Relaxed surfaces of Sr2Nb5O9 (P4/mmm)

Miller indices refer to the conventional cell with roughly a = 4.1 Å, c = 12.0 Å. A slab's termination, or an adsorbate's site, needn't be the most stable one. Unless it was free, the lattice is the bulk crystal's, which may come from another functional.

A (001) slab (10 Nb, 18 O and 4 Sr atoms), relaxed in PBEsol with the first 16 atoms held:
32
Lattice="4.127 0 0 0 8.2541 0 0 0 27.3866" pbc="T T F"
O 2.064 2.064 11.67
O 2.064 6.191 11.67
Sr 0 0 11.754
Sr 0 4.127 11.754
O 2.064 0 13.597
O 0 2.064 13.597
O 2.064 4.127 13.597
O 0 6.191 13.597
Nb 2.064 2.064 13.738
Nb 2.064 6.191 13.738
O 0 0 15.72
Nb 2.064 0 15.72
Nb 0 2.064 15.72
O 0 4.127 15.72
Nb 2.064 4.127 15.72
Nb 0 6.191 15.72
O 2.064 1.559 7.904
O 2.064 6.695 7.904
Sr 0 0 8.018
Nb 2.064 2.097 9.647
Nb 2.064 6.157 9.647
O 0 2.002 9.802
O 2.064 4.127 9.771
O 0 6.252 9.802
O 2.064 0 10.045
Nb 2.064 2.002 17.735
Nb 2.064 6.252 17.735
O 2.064 0 17.816
O 0 2.126 17.833
O 2.064 4.127 17.837
O 0 6.128 17.833
Sr 0 4.127 19.318

A (001) slab (5 Nb, 9 O and 2 Sr atoms), relaxed in PBEsol with the first 5 atoms held:
16
Lattice="4.127 0 0 0 4.127 0 0 0 25.5439" pbc="T T F"
O 2.064 2.064 11.67
Sr 0 0 11.754
O 2.064 0 13.597
O 0 2.064 13.597
Nb 2.064 2.064 13.738
O 2.064 2.064 7.754
Sr 0 0 8.092
O 2.064 0 9.7
O 0 2.064 9.7
Nb 2.064 2.064 9.699
O 0 0 15.68
Nb 2.064 0 15.754
Nb 0 2.064 15.754
Nb 2.064 2.064 17.704
O 2.064 0 17.799
O 0 2.064 17.799

A (100) slab (15 Nb, 27 O and 6 Sr atoms), relaxed in PBEsol with the first 16 atoms held:
48
Lattice="4.127 0 0 0 11.9866 0 0 0 25.7176" pbc="T T F"
O 2.064 0 11.827
Sr 0 2.027 11.827
O 2.064 3.87 11.827
O 0 5.993 11.827
Nb 2.064 5.993 11.827
O 2.064 8.117 11.827
Sr 0 9.959 11.827
O 0 0 13.891
Nb 2.064 0 13.891
O 2.064 1.942 13.891
O 0 3.87 13.891
Nb 2.064 4.011 13.891
Nb 0 5.993 13.891
Nb 2.064 7.976 13.891
O 0 8.117 13.891
O 2.064 10.044 13.891
O 0 5.993 7.605
O 2.064 3.849 7.706
Nb 2.064 5.993 7.721
O 2.064 8.137 7.706
O 2.064 0 7.821
Sr 0 2.134 8.016
Sr 0 9.853 8.016
Nb 2.064 0 9.737
Nb 2.064 4.055 9.716
Nb 0 5.993 9.67
Nb 2.064 7.931 9.716
O 0 0 9.797
O 2.064 1.963 9.785
O 0 3.879 9.797
O 0 8.107 9.797
O 2.064 10.023 9.785
O 2.064 0 15.878
O 2.064 3.879 16.011
O 0 5.993 16.008
O 2.064 8.108 16.011
Sr 0 2.08 16.082
Nb 2.064 5.993 16.062
Sr 0 9.907 16.082
O 0 0 17.753
Nb 2.064 0 17.758
O 2.064 1.933 17.902
O 2.064 10.054 17.902
Nb 2.064 4.019 18.011
Nb 0 5.993 18.017
Nb 2.064 7.968 18.011
O 0 3.922 18.234
O 0 8.064 18.234

A (201) slab (30 Nb, 54 O and 12 Sr atoms), relaxed in PBEsol with the first 34 atoms held:
96
Lattice="4.127 0 0 0 24.3259 0 0 0 27.5873" pbc="T T F"
Sr 0 1.298 11.767
O 2.064 13.377 11.753
O 2.064 3.114 12.08
O 0 15.277 12.08
Nb 2.064 15.415 12.104
O 0 5.206 12.44
Nb 2.064 5.206 12.44
Nb 0 17.369 12.44
O 2.064 7.299 12.8
Nb 2.064 19.323 12.776
O 0 19.462 12.8
Sr 0 9.115 13.113
O 2.064 21.361 13.127
O 2.064 11.113 13.457
O 0 23.276 13.457
Nb 2.064 23.276 13.457
O 2.064 0.864 13.786
Sr 0 13.11 13.801
O 0 2.764 14.113
Nb 2.064 2.902 14.137
O 2.064 14.927 14.113
Nb 0 4.856 14.474
O 0 17.019 14.474
Nb 2.064 17.019 14.474
Nb 2.064 6.81 14.81
O 0 6.949 14.834
O 2.064 19.112 14.834
Sr 0 20.928 15.147
O 2.064 8.848 15.161
O 0 10.763 15.491
Nb 2.064 10.763 15.491
O 2.064 22.926 15.491
Sr 0 0.597 15.834
O 2.064 12.677 15.82
O 0 16.155 7.66
Sr 0 2.287 7.962
O 2.064 3.874 7.985
Nb 2.064 16.23 8.024
O 0 5.95 8.29
Nb 2.064 5.946 8.407
Nb 0 18.086 8.393
O 0 20.155 8.532
Nb 2.064 20.007 8.715
O 2.064 8.041 8.751
O 2.064 22.037 9.237
Sr 0 9.65 9.317
O 2.064 1.574 9.424
O 2.064 11.783 9.521
Nb 2.064 23.912 9.567
O 0 24.018 9.55
O 2.064 15.568 9.919
Nb 2.064 3.658 10.004
Sr 0 13.663 10.015
O 0 3.474 10.071
Nb 0 5.581 10.325
Nb 2.064 17.702 10.288
O 0 17.73 10.368
Nb 2.064 7.477 10.703
O 2.064 19.772 10.712
O 0 7.641 10.802
Sr 0 21.541 10.983
O 2.064 9.51 11.127
Nb 2.064 11.435 11.426
O 0 11.434 11.46
O 2.064 23.774 11.483
O 2.064 2.447 16.199
O 0 14.62 16.17
Nb 2.064 14.699 16.276
O 0 4.519 16.561
Nb 2.064 4.517 16.608
Nb 0 16.682 16.604
O 0 18.792 16.815
O 2.064 6.614 16.935
Nb 2.064 18.65 16.866
O 2.064 20.693 16.954
Sr 0 8.493 17.218
O 2.064 10.247 17.409
O 0 22.537 17.383
Nb 2.064 22.619 17.583
O 2.064 0.224 17.701
Nb 2.064 2.217 18.168
O 2.064 14.365 18.255
O 0 2.105 18.394
Nb 0 4.182 18.539
Nb 2.064 16.457 18.524
O 0 16.372 18.636
Sr 0 12.913 18.783
Nb 2.064 6.165 18.873
O 2.064 18.51 18.87
Sr 0 20.385 18.913
O 0 6.182 19.109
O 0 10.148 19.249
O 2.064 8.174 19.262
Nb 2.064 10.138 19.272
O 2.064 21.881 19.273
O 2.064 11.908 19.852
